Relaxed structures from a DFT study of the asymmetric 44° grain boundary (0 1 -3)/(0 2 -1) in MnP-type NiSi

They can include metastable forms and reference structures, such as a clean host or a free molecule. Learned potentials proposed many of the starting structures, and made any amorphous part.

A form of the boundary (156 Ni and 156 Si atoms), relaxed in r2SCAN:
312
Lattice="10.2221 0 0.0025 0 11.5525 0.0117 4.8585 -1.2949 31.5931" pbc="T T T"
Ni 5.156 10.295 0.462
Ni 10.267 10.295 0.462
Ni 2.517 4.543 0.569
Ni 7.628 4.543 0.569
Si 1.636 0.505 0.846
Si 6.747 0.505 0.846
Si 3.471 2.466 0.848
Si 8.583 2.466 0.848
Si 0.918 6.287 0.773
Si 6.029 6.287 0.773
Si 4.197 8.203 0.755
Si 9.308 8.203 0.755
Ni 2.602 9.962 1.061
Ni 7.713 9.962 1.061
Ni 5.075 4.219 1.162
Ni 10.186 4.219 1.162
Ni 2.525 7.44 2.089
Ni 7.636 7.44 2.089
Ni 5.148 1.738 2.19
Ni 10.259 1.738 2.19
Si 0.918 9.206 2.356
Si 6.029 9.206 2.356
Si 4.205 11.189 2.366
Si 9.316 11.189 2.366
Si 1.631 3.474 2.508
Si 6.742 3.474 2.508
Si 3.473 5.36 2.512
Si 8.584 5.36 2.511
Ni 2.604 1.388 2.73
Ni 7.715 1.388 2.73
Ni 5.078 7.126 2.685
Ni 10.189 7.126 2.685
Ni 2.517 10.415 3.669
Ni 7.628 10.414 3.669
Ni 5.143 4.675 3.89
Ni 10.254 4.675 3.89
Si 0.943 0.623 4.05
Si 6.054 0.623 4.05
Si 1.658 6.389 4.023
Si 6.769 6.389 4.023
Si 3.487 8.325 3.984
Si 8.598 8.325 3.984
Si 4.207 2.59 4.148
Si 9.318 2.59 4.147
Ni 5.068 10.068 4.241
Ni 10.179 10.068 4.241
Ni 2.571 4.3 4.451
Ni 7.682 4.3 4.451
Ni 5.146 7.512 5.319
Ni 10.257 7.512 5.319
Ni 2.487 1.853 5.384
Ni 7.598 1.853 5.383
Si 1.618 9.307 5.547
Si 6.729 9.307 5.547
Si 3.491 11.309 5.544
Si 8.602 11.309 5.544
Si 4.149 5.454 5.844
Si 9.26 5.454 5.845
Ni 5.096 1.443 5.95
Ni 10.207 1.443 5.949
Si 6.015 3.628 5.926
Si 11.126 3.628 5.926
Ni 2.611 7.273 5.919
Ni 7.722 7.272 5.918
Ni 5.142 10.491 6.853
Ni 10.253 10.491 6.854
Si 1.745 0.58 7.08
Si 6.857 0.58 7.08
Ni 2.526 4.711 7.241
Ni 7.637 4.711 7.241
Si 4.179 8.392 7.232
Si 9.29 8.392 7.232
Si 6.163 6.546 7.314
Si 11.274 6.545 7.314
Ni 2.604 10.095 7.413
Ni 7.715 10.096 7.413
Ni 4.991 4.713 7.917
Ni 10.101 4.713 7.918
Ni 6.342 2.609 8.076
Ni 11.453 2.609 8.078
Si 4.507 0.748 8.164
Si 9.619 0.748 8.164
Si 3.592 2.911 8.447
Si 8.703 2.911 8.447
Si 5.92 9.383 8.695
Si 11.031 9.382 8.695
Ni 2.516 7.899 8.809
Ni 7.627 7.899 8.81
Ni 5.039 7.25 9.132
Ni 10.15 7.25 9.132
Si 3.323 5.74 9.278
Si 8.434 5.74 9.278
Si 1.612 0.746 9.46
Si 6.723 0.746 9.46
Si 5.92 4.038 9.905
Si 11.031 4.037 9.905
Ni 4.944 10.982 10.011
Ni 10.055 10.982 10.011
Ni 2.397 10.293 10.066
Ni 7.508 10.293 10.067
Si 4.047 8.845 10.415
Si 9.158 8.845 10.415
Ni 4.986 1.925 10.493
Ni 10.097 1.925 10.493
Ni 2.455 2.549 10.508
Ni 7.566 2.549 10.508
Si 6.677 7.102 10.791
Si 11.788 7.102 10.791
Si 3.328 0.49 11.233
Si 8.439 0.49 11.233
Ni 4.953 5.667 11.227
Ni 10.064 5.667 11.227
Ni 2.405 5.003 11.312
Ni 7.516 5.003 11.312
Si 4.108 3.575 11.809
Si 9.219 3.575 11.809
Si 5.952 10.125 11.819
Si 11.064 10.125 11.818
Ni 2.496 8.694 12.184
Ni 7.607 8.694 12.184
Ni 5.037 8.051 12.344
Ni 10.148 8.051 12.344
Si 6.564 1.787 12.414
Si 11.675 1.787 12.414
Si 3.334 6.58 12.71
Si 8.445 6.58 12.71
Ni 4.949 0.295 12.916
Ni 10.06 0.295 12.916
Ni 2.4 -0.322 13.193
Ni 7.511 -0.322 13.194
Si 5.927 4.927 13.167
Si 11.038 4.927 13.167
Ni 2.484 3.476 13.614
Ni 7.595 3.476 13.614
Si 4.058 9.736 13.587
Si 9.17 9.736 13.587
Ni 5.037 2.831 13.827
Ni 10.148 2.831 13.827
Si 6.645 7.966 14.117
Si 11.756 7.966 14.117
Si 3.368 1.414 14.293
Si 8.479 1.414 14.293
Ni 4.942 6.538 14.488
Ni 10.053 6.538 14.488
Ni 2.39 5.888 14.702
Ni 7.502 5.888 14.702
Si 5.883 -0.451 14.886
Si 10.994 -0.451 14.886
Si 4.084 4.461 15.121
Si 9.195 4.461 15.121
Ni 2.466 9.661 15.378
Ni 7.577 9.661 15.378
Ni 5.023 8.992 15.524
Ni 10.134 8.992 15.524
Si 6.626 2.756 15.601
Si 11.737 2.756 15.601
Si 3.351 7.534 15.993
Si 8.462 7.534 15.993
Ni 4.954 1.297 16.069
Ni 10.065 1.297 16.069
Ni 7.511 0.628 16.215
Ni 12.622 0.628 16.215
Si 5.894 5.829 16.472
Si 11.005 5.829 16.472
Si 4.095 10.741 16.707
Si 9.206 10.741 16.707
Ni 7.587 4.402 16.891
Ni 12.698 4.402 16.891
Ni 5.035 3.752 17.105
Ni 10.146 3.752 17.105
Si 6.609 8.876 17.3
Si 11.72 8.876 17.3
Si 3.332 2.324 17.476
Si 8.443 2.324 17.476
Ni 4.94 7.459 17.766
Ni 10.051 7.459 17.766
Si 5.919 0.553 18.006
Si 11.03 0.553 18.006
Ni 7.493 6.813 17.979
Ni 12.604 6.813 17.979
Si 4.05 5.363 18.426
Si 9.161 5.363 18.426
Ni 7.578 10.612 18.4
Ni 12.689 10.612 18.4
Ni 5.029 9.995 18.677
Ni 10.14 9.995 18.677
Si 6.643 3.71 18.883
Si 11.754 3.71 18.883
Ni 4.94 2.239 19.249
Ni 10.051 2.239 19.249
Si 3.413 8.503 19.18
Si 8.525 8.503 19.18
Ni 7.481 1.596 19.409
Ni 12.592 1.596 19.409
Si 4.025 0.165 19.775
Si 9.136 0.165 19.775
Si 5.869 6.715 19.784
Si 10.98 6.715 19.784
Ni 7.573 5.287 20.282
Ni 12.684 5.287 20.282
Ni 5.024 4.622 20.366
Ni 10.135 4.622 20.366
Si 6.649 9.8 20.36
Si 11.76 9.8 20.36
Si 3.301 3.188 20.803
Si 8.412 3.188 20.802
Ni 7.522 7.741 21.085
Ni 12.633 7.741 21.085
Ni 4.992 8.364 21.101
Ni 10.103 8.364 21.1
Si 5.93 1.445 21.178
Si 11.041 1.445 21.178
Ni 7.58 -0.003 21.527
Ni 12.691 -0.003 21.527
Ni 5.034 -0.692 21.582
Ni 10.145 -0.692 21.582
Si 4.057 6.252 21.688
Si 9.168 6.252 21.688
Si 8.365 9.544 22.133
Si 13.476 9.544 22.134
Si 6.654 4.55 22.315
Si 11.765 4.55 22.315
Ni 4.938 3.039 22.461
Ni 10.049 3.039 22.461
Ni 7.461 2.391 22.784
Ni 12.572 2.391 22.784
Si 4.057 0.907 22.899
Si 9.168 0.907 22.898
Si 6.385 7.379 23.146
Si 11.496 7.378 23.146
Si 5.47 9.541 23.429
Si 10.581 9.542 23.429
Ni 3.635 7.681 23.515
Ni 8.746 7.681 23.517
Ni 4.987 5.577 23.676
Ni 10.097 5.577 23.676
Ni 7.373 0.194 24.18
Ni 12.485 0.194 24.181
Si 3.814 3.744 24.279
Si 8.925 3.744 24.28
Si 5.799 1.898 24.361
Si 10.909 1.898 24.361
Ni 7.452 5.579 24.352
Ni 12.562 5.579 24.352
Si 8.231 9.709 24.514
Si 13.343 9.71 24.514
Ni 4.836 -0.201 24.74
Ni 9.947 -0.201 24.74
Ni 4.882 8.847 25.644
Ni 9.992 8.847 25.644
Ni 7.366 3.017 25.675
Ni 12.477 3.017 25.675
Si 5.828 4.835 25.749
Si 10.939 4.835 25.749
Si 3.962 6.661 25.668
Si 9.073 6.661 25.668
Si 6.486 -1.019 26.05
Si 11.597 -1.019 26.049
Si 8.359 0.983 26.047
Si 13.471 0.983 26.046
Ni 7.49 8.436 26.21
Ni 12.601 8.436 26.209
Ni 4.831 2.778 26.274
Ni 9.942 2.778 26.275
Ni 7.407 5.99 27.143
Ni 12.518 5.99 27.143
Ni 4.909 0.222 27.353
Ni 10.02 0.222 27.352
Si 5.77 7.7 27.446
Si 10.881 7.7 27.446
Si 9.034 9.667 27.544
Si 14.145 9.667 27.544
Si 6.49 1.965 27.61
Si 11.602 1.965 27.61
Si 8.32 3.9 27.57
Si 13.431 3.9 27.57
Ni 4.835 5.614 27.703
Ni 9.946 5.615 27.703
Ni 7.46 -0.125 27.924
Ni 12.571 -0.125 27.924
Ni 4.899 3.163 28.908
Ni 10.01 3.163 28.908
Ni 7.374 8.902 28.864
Ni 12.485 8.902 28.864
Si 6.504 4.929 29.082
Si 11.615 4.929 29.082
Si 8.346 6.816 29.085
Si 13.457 6.816 29.085
Si 5.772 -0.899 29.228
Si 10.883 -0.899 29.228
Si 9.059 1.084 29.238
Si 14.17 1.084 29.238
Ni 4.83 8.551 29.403
Ni 9.941 8.551 29.403
Ni 7.452 2.85 29.504
Ni 12.563 2.85 29.504
Ni 4.903 6.071 30.431
Ni 10.014 6.071 30.431
Ni 7.375 0.328 30.532
Ni 12.486 0.328 30.532
Si 6.506 7.824 30.746
Si 11.617 7.824 30.746
Si 8.341 9.785 30.747
Si 13.452 9.785 30.747
Si 5.78 2.087 30.838
Si 10.891 2.087 30.838
Si 9.059 4.002 30.82
Si 14.17 4.002 30.82
Ni 7.461 5.747 31.024
Ni 12.572 5.747 31.024
Ni 4.822 -0.005 31.131
Ni 9.933 -0.005 31.131

A form of the boundary (156 Ni and 156 Si atoms), relaxed in r2SCAN:
312
Lattice="10.2221 0 -0.0096 0 11.5525 0.0014 4.8937 -1.2635 31.5884" pbc="T T T"
Ni 5.156 10.295 0.462
Ni 10.267 10.295 0.462
Ni 2.517 4.543 0.569
Ni 7.628 4.543 0.569
Si 1.636 0.505 0.846
Si 6.747 0.505 0.846
Si 3.471 2.466 0.847
Si 8.582 2.466 0.847
Si 0.918 6.288 0.774
Si 6.029 6.288 0.774
Si 4.197 8.203 0.755
Si 9.308 8.203 0.755
Ni 2.602 9.963 1.062
Ni 7.713 9.962 1.061
Ni 5.075 4.219 1.162
Ni 10.186 4.219 1.162
Ni 2.525 7.44 2.089
Ni 7.636 7.44 2.089
Ni 5.148 1.739 2.19
Ni 10.259 1.739 2.19
Si 0.918 9.207 2.356
Si 6.029 9.207 2.356
Si 4.205 11.19 2.365
Si 9.316 11.19 2.365
Si 1.631 3.474 2.508
Si 6.742 3.474 2.508
Si 3.473 5.361 2.511
Si 8.584 5.361 2.511
Ni 2.604 1.389 2.729
Ni 7.715 1.389 2.729
Ni 5.078 7.127 2.685
Ni 10.189 7.127 2.685
Ni 2.517 10.416 3.669
Ni 7.628 10.416 3.669
Ni 5.143 4.676 3.89
Ni 10.254 4.676 3.89
Si 6.054 0.624 4.05
Si 1.657 6.391 4.023
Si 6.768 6.391 4.023
Si 3.487 8.326 3.983
Si 8.597 8.326 3.983
Si 0.943 0.624 4.05
Si 4.207 2.591 4.147
Si 9.318 2.591 4.147
Ni 5.068 10.069 4.241
Ni 10.179 10.069 4.241
Ni 2.571 4.301 4.45
Ni 7.682 4.301 4.45
Ni 5.146 7.514 5.319
Ni 10.257 7.514 5.319
Ni 2.487 1.855 5.384
Ni 7.599 1.855 5.383
Si 1.618 9.309 5.547
Si 6.729 9.309 5.547
Si 3.492 11.311 5.544
Si 8.603 11.311 5.544
Si 4.149 5.456 5.844
Si 9.26 5.456 5.844
Ni 5.096 1.445 5.95
Si 6.015 3.63 5.925
Si 11.126 3.63 5.925
Ni 2.611 7.274 5.918
Ni 7.722 7.274 5.918
Ni 10.207 1.445 5.95
Ni 5.142 10.494 6.854
Ni 10.253 10.493 6.852
Si 1.745 0.582 7.081
Si 6.857 0.583 7.08
Ni 2.525 4.713 7.241
Ni 7.637 4.713 7.241
Si 4.178 8.394 7.232
Si 9.289 8.394 7.232
Si 6.164 6.548 7.314
Si 11.274 6.548 7.314
Ni 2.604 10.097 7.413
Ni 7.715 10.098 7.413
Ni 4.99 4.716 7.918
Ni 10.101 4.716 7.917
Ni 6.339 2.611 8.077
Ni 11.451 2.611 8.067
Si 4.505 0.75 8.164
Si 9.614 0.747 8.164
Si 3.591 2.913 8.447
Si 8.703 2.912 8.447
Si 5.92 9.385 8.695
Si 11.03 9.385 8.695
Ni 2.515 7.902 8.81
Ni 7.627 7.901 8.81
Ni 5.038 7.253 9.132
Ni 10.149 7.253 9.132
Si 3.322 5.742 9.278
Si 8.434 5.742 9.278
Si 1.609 0.748 9.461
Si 6.721 0.749 9.46
Si 5.918 4.04 9.906
Si 11.029 4.04 9.905
Ni 4.942 10.984 10.011
Ni 10.053 10.984 10.013
Ni 2.396 10.295 10.067
Ni 7.507 10.295 10.067
Si 4.046 8.847 10.415
Si 9.157 8.847 10.415
Ni 4.984 1.928 10.493
Ni 10.095 1.927 10.494
Ni 2.454 2.551 10.508
Ni 7.565 2.551 10.508
Si 6.675 7.104 10.791
Si 11.787 7.104 10.791
Si 3.327 0.492 11.233
Si 8.438 0.492 11.234
Ni 4.952 5.67 11.227
Ni 10.063 5.67 11.227
Ni 2.403 5.005 11.311
Ni 7.515 5.005 11.311
Si 4.107 3.577 11.809
Si 9.218 3.577 11.81
Si 5.951 10.127 11.819
Si 11.063 10.126 11.819
Ni 2.495 8.696 12.184
Ni 7.606 8.696 12.185
Ni 5.036 8.052 12.344
Ni 10.147 8.052 12.344
Si 6.563 1.789 12.413
Si 11.674 1.789 12.414
Si 3.333 6.581 12.71
Si 8.444 6.582 12.71
Ni 4.948 0.297 12.916
Ni 10.059 0.297 12.916
Ni 2.399 -0.32 13.194
Ni 7.51 -0.32 13.194
Si 5.926 4.929 13.167
Si 11.037 4.929 13.167
Ni 2.483 3.478 13.614
Ni 7.594 3.478 13.614
Si 4.058 9.738 13.587
Si 9.168 9.738 13.587
Ni 5.036 2.833 13.827
Ni 10.147 2.833 13.827
Si 6.644 7.968 14.118
Si 11.755 7.968 14.118
Si 3.367 1.416 14.293
Si 8.478 1.416 14.293
Ni 4.941 6.539 14.489
Ni 10.052 6.539 14.489
Ni 2.389 5.89 14.702
Ni 7.5 5.89 14.702
Si 5.881 -0.45 14.886
Si 10.993 -0.45 14.886
Si 4.083 4.463 15.121
Si 9.194 4.462 15.121
Ni 2.465 9.663 15.378
Ni 7.576 9.663 15.378
Ni 5.022 8.994 15.524
Ni 10.133 8.994 15.524
Si 6.625 2.757 15.601
Si 11.736 2.757 15.6
Si 3.35 7.535 15.993
Si 8.461 7.535 15.993
Ni 4.953 1.299 16.069
Ni 10.064 1.299 16.069
Ni 7.51 0.63 16.215
Ni 12.621 0.63 16.215
Si 5.893 5.83 16.472
Si 11.004 5.83 16.472
Si 4.094 10.743 16.707
Si 9.205 10.743 16.707
Ni 7.586 4.403 16.891
Ni 12.697 4.403 16.891
Ni 5.034 3.753 17.105
Ni 10.145 3.753 17.105
Si 6.608 8.877 17.3
Si 11.719 8.877 17.3
Si 3.331 2.325 17.476
Si 8.442 2.325 17.475
Ni 4.939 7.46 17.766
Ni 10.051 7.46 17.766
Si 5.918 0.554 18.006
Si 11.029 0.555 18.006
Ni 7.492 6.814 17.979
Ni 12.603 6.814 17.979
Si 4.05 5.364 18.426
Si 9.161 5.364 18.426
Ni 7.577 10.613 18.399
Ni 12.687 10.613 18.4
Ni 5.028 9.996 18.677
Ni 10.139 9.996 18.677
Si 6.642 3.711 18.883
Si 11.753 3.711 18.883
Ni 4.939 2.241 19.249
Ni 10.05 2.24 19.249
Si 3.412 8.504 19.179
Si 8.524 8.504 19.18
Ni 7.48 1.597 19.409
Ni 12.591 1.597 19.409
Si 4.023 0.166 19.774
Si 9.135 0.166 19.775
Si 5.869 6.716 19.783
Si 10.979 6.716 19.784
Ni 7.572 5.288 20.282
Ni 12.683 5.288 20.282
Ni 5.023 4.623 20.366
Ni 10.134 4.623 20.366
Si 6.649 9.801 20.359
Si 11.759 9.801 20.36
Si 3.3 3.189 20.802
Si 8.411 3.189 20.802
Ni 7.521 7.742 21.085
Ni 12.633 7.742 21.085
Ni 4.991 8.365 21.099
Ni 10.102 8.365 21.1
Si 5.929 1.445 21.178
Si 11.04 1.445 21.178
Ni 7.579 -0.002 21.526
Ni 12.69 -0.002 21.526
Ni 5.033 -0.691 21.58
Ni 10.144 -0.691 21.582
Si 4.057 6.253 21.688
Si 9.168 6.253 21.688
Si 8.365 9.544 22.133
Si 13.477 9.545 22.133
Si 6.653 4.551 22.315
Si 11.764 4.55 22.315
Ni 4.937 3.04 22.461
Ni 10.048 3.04 22.461
Ni 7.46 2.391 22.783
Ni 12.571 2.391 22.783
Si 4.056 0.907 22.898
Si 9.167 0.908 22.898
Si 6.384 7.381 23.146
Si 11.496 7.38 23.146
Si 5.472 9.546 23.429
Si 10.581 9.543 23.429
Ni 8.747 7.681 23.516
Ni 13.858 7.682 23.517
Ni 4.985 5.577 23.676
Ni 10.097 5.577 23.675
Ni 7.371 0.195 24.18
Ni 12.483 0.195 24.18
Si 3.812 3.745 24.279
Si 8.923 3.745 24.279
Si 5.797 1.899 24.361
Si 10.908 1.898 24.361
Ni 7.449 5.58 24.352
Ni 12.561 5.58 24.352
Si 8.229 9.71 24.513
Si 13.341 9.711 24.513
Ni 4.833 -0.2 24.741
Ni 9.944 -0.201 24.739
Ni 4.88 8.848 25.643
Ni 9.99 8.848 25.643
Ni 7.364 3.019 25.675
Ni 12.475 3.019 25.675
Si 5.826 4.837 25.749
Si 10.937 4.837 25.749
Si 9.071 6.663 25.668
Si 14.183 6.663 25.658
Si 6.484 -1.018 26.049
Si 11.595 -1.018 26.049
Si 8.357 0.984 26.046
Si 13.468 0.984 26.046
Ni 7.488 8.438 26.21
Ni 12.599 8.438 26.209
Ni 4.829 2.779 26.274
Ni 9.94 2.779 26.274
Ni 7.404 5.991 27.143
Ni 12.516 5.992 27.143
Ni 4.907 0.224 27.352
Ni 10.018 0.223 27.352
Si 5.768 7.702 27.446
Si 10.88 7.702 27.446
Si 9.032 9.669 27.543
Si 14.143 9.669 27.543
Si 6.489 1.966 27.61
Si 11.6 1.966 27.61
Si 8.318 3.902 27.57
Si 13.429 3.902 27.57
Ni 4.833 5.616 27.703
Ni 9.944 5.617 27.703
Ni 7.458 -0.124 27.924
Ni 12.569 -0.124 27.924
Ni 4.897 3.165 28.908
Ni 10.009 3.166 28.908
Ni 7.372 8.904 28.864
Ni 12.483 8.904 28.864
Si 6.502 4.932 29.082
Si 11.613 4.932 29.082
Si 8.344 6.818 29.085
Si 13.455 6.818 29.085
Si 5.77 -0.897 29.228
Si 10.881 -0.897 29.228
Si 9.057 1.086 29.237
Si 14.168 1.086 29.237
Ni 4.828 8.554 29.403
Ni 9.939 8.554 29.403
Ni 7.45 2.852 29.504
Ni 12.561 2.852 29.504
Ni 4.901 6.074 30.431
Ni 10.012 6.074 30.431
Ni 7.373 0.33 30.532
Ni 12.484 0.33 30.532
Si 6.504 7.827 30.746
Si 11.615 7.827 30.746
Si 8.339 9.788 30.747
Si 13.45 9.788 30.747
Si 5.778 2.09 30.838
Si 10.889 2.09 30.838
Si 9.057 4.005 30.82
Si 14.168 4.005 30.819
Ni 7.459 5.75 31.024
Ni 12.57 5.75 31.024
Ni 9.931 -0.002 31.131
Ni 15.042 -0.002 31.122
